Relaxed point defects in CaGe2O5 (Pbam)

Each is one defect in a periodic cell, named by the atoms that it adds and removes. Nearby atoms may have rearranged, and its site needn't be the most stable one. Unless it was free, the lattice is the bulk crystal's, which may come from another functional.

N in place of one O atom (Ca16Ge32NO79, charge +1), loosely relaxed in r2SCAN:
128
Lattice="0 0 11.4449 -7.3143 -8.2944 5.7224 7.3143 -8.2944 5.7224" pbc="T T T"
O 0.753 -1.67 1.582
O 2.53 -3.57 2.846
Ge 0.805 -3.016 2.842
O -0.014 -4.193 4.042
O -4.428 -5.877 4.245
O 2.867 -5.867 4.241
Ge -3.651 -4.151 4.323
Ge 3.657 -4.157 4.31
O 0.859 -1.886 4.302
Ge 0.117 -0.272 4.368
O -6.188 -7.832 5.745
O 1.143 -7.826 5.738
Ca -2.7 -6.932 5.744
Ca 4.592 -6.919 5.692
Ca 0.97 -5.535 5.726
O -2.506 -4.622 5.742
O 2.494 -3.697 5.722
Ca -1.008 -2.819 5.765
Ge -0.022 -8.294 7.142
Ge 3.637 -4.168 7.128
O 0.771 -10.012 7.209
Ge 7.243 -8.237 7.151
O -0.812 -6.581 7.209
O -4.463 -5.858 7.227
O 2.845 -5.872 7.201
O 0.752 -1.725 7.211
O -3.738 -8.305 7.418
O 3.66 -8.29 7.41
O 0.009 -4.163 7.395
O 2.526 -11.832 8.593
Ge 0.794 -11.233 8.578
Ge -2.889 -9.511 8.588
Ge 4.436 -9.506 8.62
O -1.166 -8.895 8.589
O 1.117 -7.689 8.588
Ge -4.461 -7.055 8.625
Ge 2.842 -7.084 8.584
Ge -0.804 -5.366 8.587
O -2.516 -4.723 8.586
O 2.519 -3.546 8.587
Ge 0.786 -2.942 8.595
O 6.137 -8.804 8.674
N -6.347 -7.526 8.724
O -0.011 -12.444 9.756
O -3.694 -8.315 9.8
O 3.62 -8.297 9.802
O -0.009 -4.147 9.785
O -2.887 -10.733 9.963
O 4.453 -10.726 9.991
O 0.768 -10.014 9.963
Ge -0.016 -8.293 10.036
O -0.8 -6.575 9.97
O -4.368 -5.856 10.006
O 2.868 -5.867 9.964
Ge 3.655 -4.154 10.036
O 0.761 -1.717 9.976
Ge -3.624 -4.129 10.051
Ca 1.002 -13.823 11.375
O -2.501 -12.909 11.446
O 2.496 -11.985 11.444
Ca -0.993 -11.049 11.402
Ca 2.643 -9.688 11.446
O 6.157 -8.724 11.4
O 1.145 -7.826 11.445
Ca 0.97 -5.529 11.432
Ca -4.575 -9.703 11.503
O -1.171 -8.759 11.45
O -6.14 -7.878 11.469
Ca -2.676 -6.913 11.45
Ca 4.532 -6.948 11.495
O -2.477 -4.593 11.47
O 2.5 -3.694 11.451
Ca -0.981 -2.762 11.462
O -0.876 -14.815 12.815
Ge 3.64 -12.445 12.87
O -2.854 -10.757 12.95
O 4.426 -10.722 12.932
O 0.81 -9.969 12.938
Ge -0.013 -8.285 12.86
O -0.819 -6.588 12.926
O -4.429 -5.872 12.935
O 2.872 -5.88 12.921
Ge 3.667 -4.16 12.85
Ge -3.644 -4.14 12.872
O 0.096 -12.363 13.003
O -3.642 -8.307 13.129
O 3.629 -8.309 13.116
O -0.001 -4.177 13.094
Ge -0.755 -13.51 14.084
O -2.517 -13.12 14.296
O 2.512 -11.84 14.335
Ge 0.815 -11.162 14.316
Ge -2.856 -9.527 14.328
Ge 4.438 -9.511 14.314
O -1.13 -8.93 14.319
O 6.158 -8.878 14.301
O -6.182 -7.685 14.314
O 1.106 -7.65 14.317
Ge -4.445 -7.094 14.314
Ge 2.839 -7.087 14.313
Ge -0.819 -5.395 14.31
O -2.522 -4.738 14.317
O 0.234 -14.729 15.124
O -0.139 -12.344 15.425
O -3.674 -8.32 15.515
O 3.629 -8.305 15.5
O -2.877 -10.746 15.7
O 4.457 -10.71 15.702
O 0.822 -9.983 15.71
O -0.837 -6.6 15.694
Ge -0.014 -8.291 15.772
Ge 7.294 -8.292 15.769
Ca 1.061 -13.806 17.16
O -2.49 -12.947 17.152
O 2.514 -11.967 17.18
Ca -0.996 -11.061 17.179
Ca -4.673 -9.677 17.184
Ca 2.671 -9.663 17.194
O -1.175 -8.766 17.178
O 6.123 -8.753 17.182
Ge 0 -16.581 18.6
O -0.787 -14.87 18.587
O -2.88 -10.726 18.646
O 4.458 -10.711 18.678
O 0.022 -12.456 18.808
Ge -0.792 -13.658 19.994
O -2.517 -13.053 20.015
O -0.799 -14.873 21.375

N in place of one O atom (Ca16Ge32NO79, charge +3), loosely relaxed in r2SCAN:
128
Lattice="0 0 11.4449 -7.3143 -8.2944 5.7224 7.3143 -8.2944 5.7224" pbc="T T T"
O 0.813 -1.712 1.506
O 2.506 -3.58 2.851
Ge 0.806 -2.939 2.875
O -0.03 -4.131 4.077
O 2.853 -5.899 4.222
O -4.452 -5.819 4.248
Ge -3.592 -4.169 4.174
Ge 3.631 -4.167 4.283
O 0.776 -1.734 4.253
Ge -0.003 -0.051 4.352
O 1.153 -7.852 5.699
O -6.134 -7.836 5.728
Ca -2.679 -6.904 5.732
Ca 4.617 -6.922 5.681
Ca 0.987 -5.538 5.718
O -2.697 -4.539 5.724
O 2.478 -3.696 5.694
Ca -0.986 -2.779 5.76
Ge -7.262 -8.309 7.146
Ge -0.01 -8.302 7.118
Ge 3.622 -4.145 7.101
Ge -0.002 -0.009 7.149
O 0.779 -10.013 7.194
O -0.788 -6.584 7.188
O 2.869 -5.867 7.185
O -4.517 -5.805 7.25
O 0.775 -1.724 7.212
Ge -3.642 -4.151 7.265
O 3.667 -8.277 7.383
O -3.675 -8.248 7.382
O -0.001 -4.161 7.387
O 2.513 -11.845 8.579
Ge 0.778 -11.226 8.561
Ge -2.893 -9.492 8.56
Ge 4.453 -9.481 8.574
O -1.147 -8.919 8.576
O 6.172 -8.826 8.581
O -6.218 -7.65 8.619
O 1.137 -7.704 8.573
Ge -4.47 -7.062 8.604
Ge 2.85 -7.07 8.571
Ge -0.753 -5.384 8.586
O -2.487 -4.789 8.611
O 2.518 -3.538 8.565
Ge 0.788 -2.934 8.588
O -0.012 -12.446 9.74
O -3.687 -8.3 9.771
O 3.678 -8.268 9.771
O 0.015 -4.157 9.778
O -2.93 -10.722 9.928
O 4.367 -10.72 9.986
O 0.792 -10.025 9.975
Ge 0.003 -8.309 10.011
O -0.767 -6.596 9.967
O 2.863 -5.861 9.951
O -4.413 -5.849 9.99
Ge 3.619 -4.133 10.026
O 0.783 -1.719 9.977
Ge 0 -0.009 10.039
Ge -3.547 -4.154 10.106
Ca 0.961 -13.896 11.319
Ca -1.111 -11.036 11.287
O -2.511 -12.911 11.424
Ca -4.654 -9.685 11.44
Ca 2.751 -9.583 11.411
O -1.175 -8.756 11.44
Ca -2.71 -6.928 11.417
Ca 0.989 -5.518 11.425
O 2.48 -3.68 11.439
O 6.143 -8.789 11.469
O 1.141 -7.865 11.475
O -6.159 -7.84 11.455
Ca 4.617 -6.913 11.503
O -2.436 -4.625 11.498
Ca -0.924 -2.756 11.47
O 2.189 -11.851 11.832
N 0.93 -11.723 12.451
Ge -0.099 -8.167 12.823
Ge 3.637 -4.152 12.844
Ge -3.644 -4.144 12.842
O -0.685 -14.71 12.893
O -2.849 -10.75 12.907
O 0.813 -10.215 12.919
O -0.827 -6.517 12.908
O -4.425 -5.865 12.935
O 2.853 -5.886 12.913
O 4.438 -10.738 12.953
O -3.658 -8.314 13.097
O 3.676 -8.314 13.124
O 0.034 -4.148 13.123
O -2.537 -13.045 14.288
Ge -2.857 -9.518 14.278
Ge 4.475 -9.523 14.344
O -1.093 -8.941 14.252
O 6.181 -8.885 14.324
O 1.133 -7.834 14.25
O -6.167 -7.688 14.32
Ge -4.445 -7.093 14.295
Ge 2.85 -7.111 14.289
Ge -0.76 -5.335 14.309
O -2.492 -4.756 14.281
Ge -0.976 -13.883 14.415
Ge 0.982 -11.228 14.441
O 2.657 -11.775 14.461
O 0.004 -12.549 15.133
O -3.605 -8.253 15.485
O 3.617 -8.337 15.505
O -2.878 -10.717 15.664
O 4.557 -10.732 15.731
Ge -0.009 -8.304 15.748
O -0.761 -6.581 15.653
O -0.844 -14.924 15.81
O 0.759 -10.073 15.761
O -2.511 -12.898 17.141
Ca -4.621 -9.664 17.149
O -1.176 -8.758 17.143
Ca 1.016 -13.837 17.181
O 2.528 -11.98 17.172
Ca -1.034 -11.061 17.18
Ca 2.692 -9.668 17.206
O 6.172 -8.715 17.216
O -0.775 -14.878 18.638
O -2.907 -10.71 18.628
O 4.463 -10.726 18.676
O -0.003 -12.443 18.798
Ge -0.808 -13.661 19.999
O -2.532 -13.05 20.006
O -0.784 -14.872 21.402

N in place of one O atom (Ca16Ge32NO79, atomic moments summing to 0.7 μB), loosely relaxed in r2SCAN:
128
Lattice="0 0 11.4449 -7.3143 -8.2944 5.7224 7.3143 -8.2944 5.7224" pbc="T T T"
Ge -0.006 -0.009 1.402
O 0.806 -1.728 1.484
O 2.521 -3.555 2.861
Ge 0.798 -2.946 2.86
O -0.003 -4.155 4.054
O -4.443 -5.866 4.241
O 2.876 -5.867 4.244
O 0.795 -1.737 4.246
Ge 3.658 -4.147 4.311
Ge -0.002 -0.015 4.319
O -6.16 -7.834 5.702
O 1.158 -7.828 5.723
Ca -2.671 -6.914 5.717
Ca 4.639 -6.915 5.725
Ca 0.983 -5.524 5.721
O -2.497 -4.606 5.719
O 2.496 -3.683 5.721
Ca -0.986 -2.772 5.72
Ge -0.001 -8.293 7.133
Ge 3.652 -4.144 7.132
O 0.784 -10.012 7.202
O -0.788 -6.576 7.202
O -4.433 -5.855 7.196
O 2.87 -5.862 7.202
O 0.777 -1.722 7.203
O -3.64 -8.292 7.386
O 3.65 -8.291 7.387
O 0 -4.15 7.387
O 2.514 -11.843 8.582
Ge 0.792 -11.228 8.583
Ge -2.855 -9.508 8.584
Ge 4.441 -9.51 8.583
O -1.131 -8.9 8.584
O 6.158 -8.92 8.582
N -6.174 -7.742 8.583
O 1.134 -7.688 8.583
Ge -4.417 -7.062 8.583
Ge 2.859 -7.078 8.583
Ge -0.795 -5.361 8.583
O -2.517 -4.743 8.583
O 2.518 -3.54 8.583
Ge 0.79 -2.935 8.584
O -0.004 -12.44 9.778
O -3.64 -8.293 9.781
O 3.651 -8.29 9.779
O -0.002 -4.148 9.779
Ge 3.652 -12.44 10.033
O -2.875 -10.723 9.965
O 4.429 -10.723 9.966
O 0.784 -10.012 9.965
Ge 0 -8.293 10.034
O -0.788 -6.576 9.964
O -4.434 -5.854 9.968
O 2.869 -5.861 9.963
Ge 3.653 -4.143 10.034
O 0.777 -1.721 9.965
Ca 0.983 -13.818 11.439
O -2.498 -12.903 11.447
O 2.495 -11.977 11.445
Ca -0.984 -11.061 11.443
Ca -4.639 -9.67 11.449
Ca 2.673 -9.67 11.442
O -1.158 -8.757 11.446
O 6.148 -8.758 11.443
O 1.159 -7.828 11.443
Ca -2.671 -6.914 11.448
Ca 4.641 -6.915 11.44
Ca 0.983 -5.523 11.443
O -2.498 -4.607 11.447
O 2.497 -3.683 11.446
Ca -0.988 -2.771 11.446
O -6.158 -7.837 11.464
O -0.766 -14.854 12.932
Ge 3.66 -12.434 12.854
O -2.873 -10.722 12.925
O 4.444 -10.719 12.924
O 0.793 -10.004 12.925
Ge 0.001 -8.292 12.856
Ge 7.312 -8.295 12.858
O -0.787 -6.576 12.924
O -4.444 -5.866 12.923
O 2.875 -5.867 12.922
Ge 3.658 -4.148 12.855
O 0.002 -12.427 13.11
O -3.655 -8.293 13.111
O 3.656 -8.292 13.109
O -0.006 -4.149 13.11
Ge -0.801 -13.628 14.304
O -2.527 -13.043 14.306
O 2.522 -11.833 14.305
Ge 0.8 -11.215 14.307
Ge -2.862 -9.506 14.306
Ge 4.449 -9.505 14.305
O -1.134 -8.902 14.305
O 6.173 -8.896 14.305
O -6.179 -7.69 14.305
O 1.135 -7.682 14.306
Ge -4.454 -7.081 14.304
Ge 2.863 -7.079 14.305
Ge -0.802 -5.364 14.305
O -2.524 -4.749 14.306
O -0.004 -12.423 15.5
O -3.657 -8.293 15.5
O 3.655 -8.293 15.501
O -0.755 -14.854 15.675
O -2.873 -10.721 15.688
O 4.444 -10.718 15.688
O 0.794 -10.003 15.688
O -0.792 -6.579 15.685
Ge 3.66 -12.433 15.757
Ge 0 -8.291 15.756
Ge 7.312 -8.294 15.752
Ca 0.983 -13.82 17.166
O -2.497 -12.903 17.164
O 2.494 -11.977 17.165
Ca -0.984 -11.062 17.171
Ca -4.64 -9.669 17.164
Ca 2.672 -9.669 17.169
O -1.159 -8.757 17.166
O 6.148 -8.758 17.168
O -0.792 -14.871 18.646
Ge 3.651 -12.441 18.577
O -2.874 -10.724 18.648
O 4.428 -10.724 18.645
O -0.001 -12.442 18.833
Ge -0.797 -13.656 20.027
O -2.52 -13.042 20.028
O -0.793 -14.871 21.408

N in place of one O atom (Ca16Ge32NO79, charge +2, atomic moments summing to 0.7 μB), loosely relaxed in r2SCAN:
128
Lattice="0 0 11.4449 -7.3143 -8.2944 5.7224 7.3143 -8.2944 5.7224" pbc="T T T"
O 0.836 -1.697 1.495
O 2.487 -3.606 2.828
Ge 0.794 -2.945 2.847
O 0.01 -4.162 4.052
O -4.422 -5.867 4.236
O 2.848 -5.899 4.227
O 0.779 -1.748 4.239
Ge 3.595 -4.169 4.279
Ge -3.634 -4.143 4.304
Ge -0.025 -0.082 4.352
O -6.12 -7.791 5.731
O 1.146 -7.847 5.689
Ca -2.68 -6.921 5.711
Ca 4.641 -6.899 5.68
Ca 0.974 -5.546 5.718
O -2.475 -4.628 5.712
O 2.458 -3.694 5.699
Ca -0.955 -2.809 5.742
Ge -7.239 -8.287 7.142
Ge -0.012 -8.301 7.112
Ge -3.609 -4.157 7.123
Ge 3.626 -4.133 7.097
O 0.774 -10.014 7.176
O -0.791 -6.59 7.186
O 2.893 -5.858 7.188
O -4.501 -5.812 7.228
O 0.784 -1.727 7.223
Ge -0.014 -0.02 7.156
O -3.698 -8.254 7.374
O 3.7 -8.259 7.377
O 0.038 -4.171 7.392
Ge -2.909 -9.472 8.549
O 2.53 -11.834 8.578
Ge 0.809 -11.221 8.555
Ge 4.471 -9.497 8.57
O -1.158 -8.914 8.568
O 6.191 -8.848 8.554
O 1.141 -7.689 8.553
O -6.222 -7.638 8.634
Ge 2.862 -7.078 8.566
Ge -4.473 -7.047 8.597
Ge -0.766 -5.369 8.57
O -2.497 -4.781 8.579
O 2.528 -3.537 8.579
Ge 0.797 -2.932 8.6
O -0.009 -12.421 9.748
O -3.677 -8.271 9.766
O 3.662 -8.292 9.759
O -0.008 -4.131 9.781
O -3.012 -10.702 9.908
O 0.791 -9.996 9.926
O 2.89 -5.864 9.946
O 4.475 -10.718 9.952
Ge 0.014 -8.284 10.004
O -0.76 -6.573 9.952
O -4.424 -5.845 9.983
Ge 3.639 -4.137 10.028
O 0.79 -1.701 9.982
Ge -3.565 -4.158 10.061
Ca -1.167 -10.984 11.172
Ca 1.023 -13.778 11.371
O -2.524 -12.888 11.405
O 2.53 -11.97 11.447
Ca -4.656 -9.67 11.442
Ca 2.743 -9.674 11.375
O -1.183 -8.717 11.414
O 1.158 -7.827 11.445
Ca -2.692 -6.904 11.421
Ca 0.977 -5.503 11.424
O 2.489 -3.684 11.434
O 6.139 -8.822 11.489
O -6.177 -7.86 11.45
Ca 4.576 -6.95 11.516
O -2.454 -4.606 11.477
Ca -0.957 -2.731 11.452
O 0.81 -10.039 12.654
Ge -0.059 -8.204 12.809
Ge 3.638 -4.161 12.845
O -0.653 -14.668 12.916
O -2.889 -10.728 12.884
O 4.476 -10.748 12.937
O -0.8 -6.532 12.914
O -4.416 -5.865 12.929
O 2.86 -5.896 12.919
Ge -3.644 -4.138 12.86
N 0.254 -11.224 12.994
O -3.63 -8.293 13.095
O 3.635 -8.346 13.121
O -0.019 -4.121 13.1
O -2.497 -13.007 14.29
Ge -2.844 -9.525 14.274
Ge 4.47 -9.528 14.318
O -1.077 -8.965 14.253
O 6.18 -8.88 14.336
O 1.13 -7.811 14.271
O -6.161 -7.686 14.307
Ge -4.428 -7.092 14.301
Ge 2.843 -7.12 14.298
Ge -0.802 -5.33 14.304
O -2.518 -4.733 14.307
O 2.614 -11.812 14.368
Ge -0.983 -13.913 14.469
Ge 0.939 -11.37 14.679
O 0.046 -12.726 15.386
O -3.616 -8.305 15.481
O 3.651 -8.316 15.502
O -0.794 -6.59 15.646
O -2.841 -10.736 15.663
O 4.505 -10.727 15.707
Ge -0.025 -8.288 15.741
O -0.943 -15.021 15.808
O 0.774 -10.064 15.809
Ge -7.293 -8.271 15.766
O 2.519 -11.979 17.147
Ca -4.624 -9.666 17.143
O -1.179 -8.765 17.141
Ca 1.041 -13.88 17.246
O -2.507 -12.915 17.154
Ca -1.048 -11.063 17.232
Ca 2.714 -9.654 17.209
O 6.19 -8.69 17.215
O -2.915 -10.711 18.629
O 4.443 -10.708 18.64
O -0.791 -14.883 18.651
O 0.009 -12.45 18.811
Ge -0.803 -13.655 20.013
O -2.53 -13.035 20.016
O -0.76 -14.845 21.416

N in place of one O atom (Ca32Ge64NO159, charge -1), relaxed in r2SCAN:
256
Lattice="-14.6286 0 0 -7.3143 -8.2944 11.4449 -7.3143 8.2944 11.4449" pbc="T T T"
Ge -14.606 0.048 1.447
Ge -7.312 0.001 1.412
O -10.962 -0.003 1.662
O -3.679 -0.01 1.663
Ge -10.181 -1.199 2.862
Ge -2.869 -1.215 2.862
O -15.789 -0.644 2.861
O -8.444 -0.602 2.862
O -6.18 0.601 2.862
N -13.589 0.772 2.862
Ge -11.834 1.202 2.862
Ge -4.451 1.207 2.862
O -10.963 -0.003 4.061
O -3.68 -0.01 4.06
O -10.18 -2.435 4.237
O -2.89 -2.437 4.246
O -6.531 -1.723 4.244
O -8.089 1.723 4.245
O -4.441 2.43 4.239
O -13.838 -1.727 4.251
Ge -14.605 0.047 4.277
Ge -7.312 0 4.312
O -15.549 1.726 4.282
O -11.695 2.437 4.253
O -12.129 -3.687 5.724
O -4.819 -3.691 5.726
Ca -15.602 -2.751 5.703
Ca -8.301 -2.768 5.721
Ca -11.966 -1.37 5.707
Ca -4.641 -1.384 5.721
O -15.772 -0.459 5.714
O -8.471 -0.462 5.723
O -13.465 0.475 5.749
O -6.151 0.461 5.725
Ca -17.315 1.37 5.727
Ca -9.995 1.38 5.707
Ca -13.634 2.761 5.7
Ca -6.327 2.768 5.721
O -17.128 3.688 5.733
O -9.793 3.694 5.736
Ge -18.281 -4.147 7.134
Ge -10.97 -4.146 7.133
Ge -14.631 0.003 7.124
Ge -7.313 0 7.133
Ge -18.287 4.148 7.135
Ge -10.964 4.148 7.136
O -17.497 -2.428 7.199
O -10.185 -2.428 7.201
O -13.841 -1.72 7.208
O -6.53 -1.72 7.204
O -15.422 1.719 7.212
O -8.095 1.72 7.204
O -19.075 2.428 7.208
O -11.751 2.432 7.205
O -14.628 -4.149 7.384
O -7.315 -4.148 7.387
O -18.295 -0.007 7.393
O -10.969 0.001 7.388
O -14.622 4.144 7.387
O -7.31 4.147 7.39
Ge -15.419 -5.36 8.581
Ge -8.108 -5.361 8.585
O -17.143 -4.749 8.58
O -9.834 -4.748 8.581
O -19.419 -3.542 8.582
O -12.108 -3.544 8.583
Ge -13.834 -2.934 8.58
Ge -6.518 -2.939 8.585
Ge -17.489 -1.213 8.583
Ge -10.177 -1.211 8.581
O -15.766 -0.603 8.586
O -8.45 -0.603 8.584
O -13.491 0.605 8.59
O -6.177 0.6 8.587
Ge -19.081 1.211 8.588
Ge -11.766 1.212 8.581
Ge -15.422 2.933 8.583
Ge -8.105 2.935 8.587
O -17.148 3.546 8.587
O -9.829 3.545 8.588
O -19.422 4.751 8.586
O -12.105 4.753 8.587
Ge -13.832 5.356 8.583
Ge -6.52 5.36 8.588
O -7.306 -4.151 9.782
O -14.623 -4.148 9.778
O -18.283 0.001 9.784
O -10.972 -0.001 9.781
O -14.628 4.146 9.781
O -7.313 4.145 9.784
O -15.409 -6.575 9.964
O -8.108 -6.575 9.956
O -19.065 -5.862 9.963
O -11.761 -5.866 9.96
Ge -18.278 -4.146 10.033
Ge -10.973 -4.146 10.033
O -17.495 -2.426 9.962
O -10.185 -2.427 9.963
O -13.843 -1.721 9.967
O -6.526 -1.721 9.966
Ge -14.626 0.001 10.031
Ge -7.314 -0.004 10.035
O -15.411 1.72 9.971
O -8.097 1.715 9.967
O -19.071 2.428 9.968
O -11.753 2.428 9.965
Ge -18.284 4.149 10.036
Ge -10.966 4.147 10.035
O -17.498 5.867 9.967
O -10.183 5.867 9.969
O -13.844 6.574 9.964
O -6.527 6.574 9.96
O -20.779 -7.82 11.419
O -13.465 -7.833 11.443
Ca -10 -6.925 11.44
Ca -13.642 -5.526 11.448
O -17.107 -4.601 11.433
O -9.814 -4.606 11.435
O -19.433 -3.682 11.442
O -12.129 -3.686 11.447
Ca -15.603 -2.768 11.444
Ca -19.266 -1.383 11.449
Ca -11.95 -1.382 11.445
O -15.785 -0.462 11.445
O -8.473 -0.468 11.445
O -20.782 0.457 11.447
O -13.466 0.462 11.446
Ca -17.301 1.38 11.446
Ca -9.986 1.377 11.444
Ca -13.646 2.767 11.444
O -17.124 3.684 11.446
O -9.81 3.682 11.446
O -19.444 4.608 11.444
O -12.133 4.603 11.442
Ca -15.614 5.527 11.447
Ca -11.956 6.91 11.448
O -15.786 7.832 11.445
Ca -17.309 -6.914 11.461
Ca -20.948 -5.534 11.469
Ca -8.289 -2.782 11.453
Ca -20.962 2.769 11.45
Ca -8.287 5.543 11.465
Ca -19.28 6.925 11.462
O -8.458 7.836 11.454
O -15.404 -6.572 12.924
O -8.235 -6.568 12.885
O -19.009 -5.858 12.915
O -11.756 -5.864 12.929
Ge -10.958 -4.15 12.86
Ge -18.267 -4.15 12.855
O -17.491 -2.422 12.92
O -10.183 -2.422 12.919
O -21.162 -1.731 12.928
O -13.839 -1.717 12.926
Ge -21.941 -0.009 12.858
Ge -14.625 0 12.856
O -22.725 1.712 12.926
O -15.411 1.718 12.925
O -19.068 2.424 12.924
O -11.756 2.423 12.924
Ge -18.285 4.149 12.858
Ge -10.972 4.144 12.856
O -17.494 5.859 12.931
O -10.204 5.857 12.923
O -21.153 6.568 12.918
O -13.846 6.571 12.925
O -21.931 -4.171 13.113
O -14.616 -4.145 13.109
O -18.281 0 13.109
O -10.969 -0.001 13.11
O -21.943 4.141 13.112
O -14.63 4.145 13.109
Ge -22.727 -5.423 14.307
Ge -15.412 -5.357 14.307
O -17.115 -4.712 14.307
O -9.826 -4.723 14.306
O -19.407 -3.539 14.307
O -12.1 -3.536 14.306
Ge -21.145 -2.964 14.306
Ge -13.824 -2.937 14.307
Ge -17.488 -1.213 14.306
Ge -10.175 -1.215 14.306
O -23.08 -0.603 14.307
O -15.762 -0.601 14.307
O -20.801 0.594 14.306
O -13.489 0.603 14.307
Ge -19.077 1.21 14.307
Ge -11.763 1.21 14.307
Ge -22.734 2.934 14.307
Ge -15.423 2.934 14.307
O -17.148 3.534 14.306
O -9.837 3.534 14.306
O -19.421 4.737 14.307
O -12.116 4.735 14.307
Ge -21.147 5.376 14.307
Ge -13.835 5.357 14.307
O -21.93 -4.172 15.5
O -14.615 -4.145 15.505
O -18.282 -0.001 15.504
O -10.97 -0.001 15.503
O -21.943 4.141 15.501
O -14.629 4.144 15.504
O -17.492 -2.422 15.693
O -10.183 -2.422 15.693
O -21.162 -1.732 15.685
O -13.839 -1.717 15.687
O -22.724 1.712 15.687
O -15.41 1.718 15.688
O -19.068 2.424 15.689
O -11.756 2.423 15.689
Ge -10.958 -4.15 15.753
Ge -18.267 -4.15 15.758
Ge -21.941 -0.01 15.755
Ge -14.625 0 15.757
Ge -18.285 4.149 15.755
Ge -10.972 4.144 15.757
O -19.433 -3.683 17.171
O -12.129 -3.685 17.165
Ca -22.918 -2.782 17.16
Ca -15.604 -2.768 17.169
Ca -19.266 -1.383 17.164
Ca -11.95 -1.382 17.168
O -23.101 -0.468 17.168
O -15.785 -0.461 17.168
O -20.782 0.457 17.166
O -13.465 0.462 17.167
Ca -24.615 1.377 17.168
Ca -17.302 1.38 17.167
Ca -20.962 2.769 17.163
Ca -13.645 2.768 17.17
O -24.438 3.682 17.167
O -17.124 3.683 17.167
O -21.155 -1.721 18.647
O -13.842 -1.72 18.646
Ge -21.943 -0.004 18.578
Ge -14.626 0.001 18.582
O -22.726 1.716 18.645
O -15.411 1.721 18.642
O -26.382 2.428 18.648
O -19.071 2.428 18.645
O -24.814 -2.427 18.651
O -17.496 -2.426 18.651
O -25.599 0 18.832
O -18.282 0.001 18.829
Ge -24.805 -1.211 20.032
Ge -17.489 -1.213 20.03
O -23.078 -0.604 20.029
O -15.766 -0.603 20.027
O -20.806 0.6 20.026
O -13.491 0.605 20.023
Ge -26.394 1.212 20.032
Ge -19.081 1.211 20.024
O -25.598 0.001 21.226
O -18.297 -0.008 21.22
Ge -21.942 0 21.479
Ge -14.63 0.002 21.489
